Relaxed surfaces of Sr5Sn2P6 (Pbam)

Miller indices refer to the conventional cell with roughly a = 11.9 Å, b = 13.9 Å, c = 4.2 Å. A slab's termination, or an adsorbate's site, needn't be the most stable one. Unless it was free, the lattice is the bulk crystal's, which may come from another functional.

A (110) slab (24 P, 8 Sn and 20 Sr atoms), relaxed in r2SCAN:
52
Lattice="4.1553 0 0 0 18.6297 0 0 0 32.8665" pbc="T T F"
Sn 2.078 0.17 7.911
P 2.078 11.79 8.33
P 2.078 2.545 8.417
P 0 17.428 8.575
Sr 0 5.013 8.822
Sr 0 9.512 8.764
Sr 0 14.015 8.883
P 2.078 7.208 9.483
Sr 0 1.48 10.419
Sn 2.078 11.835 10.807
P 2.078 14.404 11.264
Sr 0 7.396 11.831
P 0 10.635 11.836
P 0 4.146 11.862
Sr 0 16.701 11.872
P 2.078 0.388 12.458
Sn 2.078 2.943 12.894
Sr 0 13.334 13.403
P 2.078 7.46 14.306
Sr 0 5.191 14.846
Sr 0 0.652 14.937
Sr 0 9.821 15.043
P 0 16.061 15.028
P 2.078 3 15.371
P 2.078 12.376 15.405
Sn 2.078 14.794 16.002
Sn 2.078 7.344 16.865
P 2.078 0.508 17.495
P 2.078 9.762 17.461
P 0 6.077 17.838
Sr 0 12.317 17.823
Sr 0 2.857 17.929
Sr 0 16.947 18.021
P 2.078 14.678 18.56
Sr 0 8.804 19.463
Sn 2.078 0.566 19.973
P 2.078 3.121 20.408
Sr 0 5.437 20.994
P 0 11.503 21.03
Sr 0 14.742 21.036
P 0 17.992 21.004
P 2.078 7.734 21.603
Sn 2.078 10.303 22.06
Sr 0 2.028 22.448
P 2.078 14.93 23.383
Sr 0 8.123 23.983
Sr 0 17.125 24.045
Sr 0 12.625 24.103
P 0 4.71 24.291
P 2.078 0.963 24.449
P 2.078 10.348 24.536
Sn 2.078 3.338 24.955

A (010) slab (24 P, 8 Sn and 20 Sr atoms), relaxed in r2SCAN:
52
Lattice="8.3106 0 0 0 11.7249 0 0 0 29.8772" pbc="T T F"
Sr 0 1.885 8.15
Sr 4.155 2.082 8.206
Sr 0 5.945 8.203
P 1.998 4.037 9.152
P 6.312 4.037 9.152
P 2.097 0.175 9.286
P 6.214 0.175 9.286
P 4.155 8.013 10.22
P 0 7.931 10.304
Sn 2.043 2.09 10.882
Sn 6.267 2.09 10.882
Sr 4.155 5.117 11.1
Sr 0 10.797 11.21
Sr 4.155 10.829 11.215
Sr 0 4.997 11.487
Sn 2.129 7.927 11.823
Sn 6.182 7.927 11.823
P 4.155 2.173 12.386
P 0 2.058 12.478
P 2.121 5.924 13.315
P 6.19 5.924 13.315
P 2.07 9.889 13.473
P 6.24 9.889 13.473
Sr 4.155 7.776 14.782
Sr 4.155 0.044 14.905
Sr 0 7.698 14.861
Sr 4.155 4.027 15.016
Sr 0 11.681 14.972
Sr 0 3.949 15.095
P 2.085 1.836 16.405
P 6.226 1.836 16.405
P 2.034 5.801 16.562
P 6.276 5.801 16.562
P 4.155 9.667 17.4
P 0 9.552 17.491
Sn 2.026 3.798 18.055
Sn 6.284 3.798 18.055
Sr 4.155 6.728 18.391
Sr 0 0.896 18.662
Sr 4.155 0.928 18.667
Sr 0 6.608 18.777
Sn 2.112 9.635 18.996
Sn 6.199 9.635 18.996
P 4.155 3.794 19.573
P 0 3.712 19.657
P 2.058 11.55 20.591
P 6.252 11.55 20.591
P 2.157 7.688 20.725
P 6.154 7.688 20.725
Sr 4.155 5.779 21.674
Sr 0 9.643 21.671
Sr 4.155 9.84 21.728

A (221) slab (48 P, 16 Sn and 40 Sr atoms), relaxed in r2SCAN with the first 38 atoms held:
104
Lattice="14.3715 0 0 4.8058 15.9863 0 0 0 26.9486" pbc="T T F"
P 2.054 6.17 11.148
Sn 7.673 9.026 11.259
Sn 18.667 15.758 11.769
P 5.108 2.627 11.879
Sr 3.081 0.219 11.977
Sr 10.267 0.164 11.951
Sr 8.037 4.051 12.026
P 6.505 6.858 12.142
Sr 17.626 12.22 12.109
Sn 6.676 0.61 12.161
P 5.909 13.899 12.161
P 10.842 5.86 12.257
Sr 2.38 3.68 13.049
P 9.24 10.101 12.989
Sr 11.969 11.673 13.049
P 10.247 14.449 13.001
P 13.691 8.897 13.096
P 14.697 13.245 13.108
P 8.289 1.499 13.84
Sn 12.456 6.749 13.936
P 3.657 9.447 13.937
P 12.627 0.501 13.956
Sr 6.311 11.125 13.989
Sr 11.094 3.308 14.071
Sr 16.051 7.14 14.121
Sr 8.865 7.196 14.147
P 14.023 4.732 14.218
Sn 5.27 7.588 14.329
Sn 16.265 14.32 14.839
P 2.705 1.19 14.949
Sr 12.67 14.712 15.021
Sr 5.484 14.767 15.047
Sr 5.634 2.614 15.096
P 4.102 5.421 15.212
Sr 15.223 10.782 15.179
P 17.878 12.461 15.231
Sn 9.079 15.158 15.231
P 8.44 4.423 15.327
Sn 16.733 9.372 7.647
P 8.258 12.086 7.675
P 3.252 3.402 7.943
Sn 10.082 10.366 7.933
Sr 16.004 5.818 8.002
P 4.132 7.754 8.011
Sr 6.535 9.671 7.999
Sr 13.425 9.97 7.978
Sr 10.514 13.897 8.121
P 13.136 5.135 8.245
Sn 1.912 1.454 8.64
P 7.588 4.01 8.837
P 13.24 7.218 8.792
Sr 12.825 1.703 8.935
Sr 5.472 1.775 8.937
Sr 10.25 5.533 9.077
Sr 5.862 13.703 9.107
P 8.301 15.503 9.111
Sn 9.031 2.054 9.161
P 8.925 8.312 9.161
Sr 4.925 5.231 9.809
P 11.718 11.656 9.828
P 17.189 14.792 9.925
P 12.633 15.851 9.889
P 15.85 10.293 9.996
Sr 14.425 13.135 10.129
P 10.772 2.923 10.749
Sn 14.816 8.097 10.847
P 6.005 10.842 10.762
Sr 8.694 12.419 10.924
P 0.644 1.945 11.003
Sr 3.968 8.624 11.005
Sr 11.253 8.678 11.061
Sr 13.537 4.691 11.2
Sr 14.392 2.276 16.034
P 6.844 8.556 16.032
P 11.333 7.454 16.088
Sr 9.392 10.172 16.126
P 7.932 13.06 16.112
P 12.11 11.823 16.279
Sr 8.719 1.826 16.935
Sn 10.091 5.384 17.006
P 6.024 0.065 17.149
P 15.281 8.419 17.06
Sr 3.941 9.445 17.097
P 15.057 14.851 17.079
Sr 13.678 5.664 17.214
P 11.549 3.3 17.305
Sr 6.481 5.695 17.312
Sn 2.998 5.844 17.627
P 5.899 2.064 18.033
P 5.009 15.637 18
Sr 2.997 1.336 18.11
P 1.517 3.979 18.137
Sr 12.662 9.355 18.082
Sn 13.877 12.576 18.068
Sr 17.601 13.027 18.097
Sr 10.214 13.377 18.151
P 15.519 10.306 18.293
Sn 6.832 13.779 18.526
Sr 12.077 0.814 18.726
P 5.695 11.565 18.766
P 9.048 6.811 18.976
P 9.809 8.755 19.046
P 4.46 7.07 19.084
Sr 6.792 8.899 19.331

A (221) slab (48 P, 16 Sn and 40 Sr atoms), relaxed in r2SCAN with the first 38 atoms held:
104
Lattice="14.3715 0 0 4.8058 15.9863 0 0 0 26.9486" pbc="T T F"
P 2.054 6.17 11.148
Sn 7.673 9.026 11.259
Sn 18.667 15.758 11.769
P 5.108 2.627 11.879
Sr 3.081 0.219 11.977
Sr 10.267 0.164 11.951
Sr 8.037 4.051 12.026
P 6.505 6.858 12.142
Sr 17.626 12.22 12.109
Sn 6.676 0.61 12.161
P 5.909 13.899 12.161
P 10.842 5.86 12.257
Sr 2.38 3.68 13.049
P 9.24 10.101 12.989
Sr 11.969 11.673 13.049
P 10.247 14.449 13.001
P 13.691 8.897 13.096
P 14.697 13.245 13.108
P 8.289 1.499 13.84
Sn 12.456 6.749 13.936
P 3.657 9.447 13.937
P 12.627 0.501 13.956
Sr 6.311 11.125 13.989
Sr 11.094 3.308 14.071
Sr 16.051 7.14 14.121
Sr 8.865 7.196 14.147
P 14.023 4.732 14.218
Sn 5.27 7.588 14.329
Sn 16.265 14.32 14.839
P 2.705 1.19 14.949
Sr 12.67 14.712 15.021
Sr 5.484 14.767 15.047
Sr 5.634 2.614 15.096
P 4.102 5.421 15.212
Sr 15.223 10.782 15.179
P 17.878 12.461 15.231
Sn 9.079 15.158 15.231
P 8.44 4.423 15.327
Sn 16.765 9.444 7.653
P 3.371 3.515 7.773
P 8.274 12.182 7.792
Sr 16.017 5.893 8.038
P 4.15 7.806 8.009
Sr 6.551 9.72 8.005
Sr 13.436 9.974 7.995
Sn 10.094 10.428 7.972
P 13.157 5.133 8.228
Sr 10.559 13.974 8.253
P 13.23 7.214 8.78
Sr 5.669 1.839 8.92
Sr 12.607 1.775 8.919
Sn 9.189 2.033 8.934
P 7.638 4.052 8.898
Sn 2.276 1.816 9.035
P 8.171 15.615 8.985
Sr 10.241 5.529 9.098
Sr 5.838 13.644 9.147
P 8.929 8.348 9.153
Sr 5.041 5.291 9.78
P 11.726 11.652 9.851
P 17.222 14.81 9.908
P 12.631 15.872 9.913
P 15.849 10.306 10.006
Sr 14.416 13.164 10.13
P 10.754 2.912 10.84
P 5.995 10.846 10.779
P 14.962 2.013 10.931
Sn 14.813 8.103 10.854
Sr 3.961 8.625 11.011
Sr 8.7 12.382 10.988
Sr 11.253 8.662 11.074
Sr 13.476 4.717 11.199
Sr 14.388 2.281 16.043
P 6.841 8.568 16.029
P 11.338 7.453 16.093
Sr 9.4 10.162 16.13
P 7.926 13.059 16.109
P 12.109 11.823 16.276
Sr 8.72 1.829 16.924
Sn 10.085 5.39 17.014
P 15.281 8.426 17.065
Sr 3.942 9.449 17.103
P 15.06 14.858 17.073
P 6.014 0.056 17.16
Sr 13.676 5.661 17.214
P 11.547 3.302 17.314
Sr 6.498 5.706 17.314
Sn 3.008 5.837 17.627
P 5.896 2.058 18.028
P 5.004 15.638 17.994
Sr 2.994 1.328 18.114
P 1.522 3.978 18.139
Sr 12.656 9.353 18.087
Sn 13.871 12.578 18.064
Sr 17.587 13.032 18.1
Sr 10.205 13.365 18.15
P 15.518 10.313 18.287
Sn 6.817 13.767 18.514
Sr 12.075 0.823 18.736
P 5.662 11.573 18.81
P 9.06 6.808 18.999
P 9.804 8.77 19.027
P 4.467 7.072 19.08
Sr 6.802 8.909 19.327
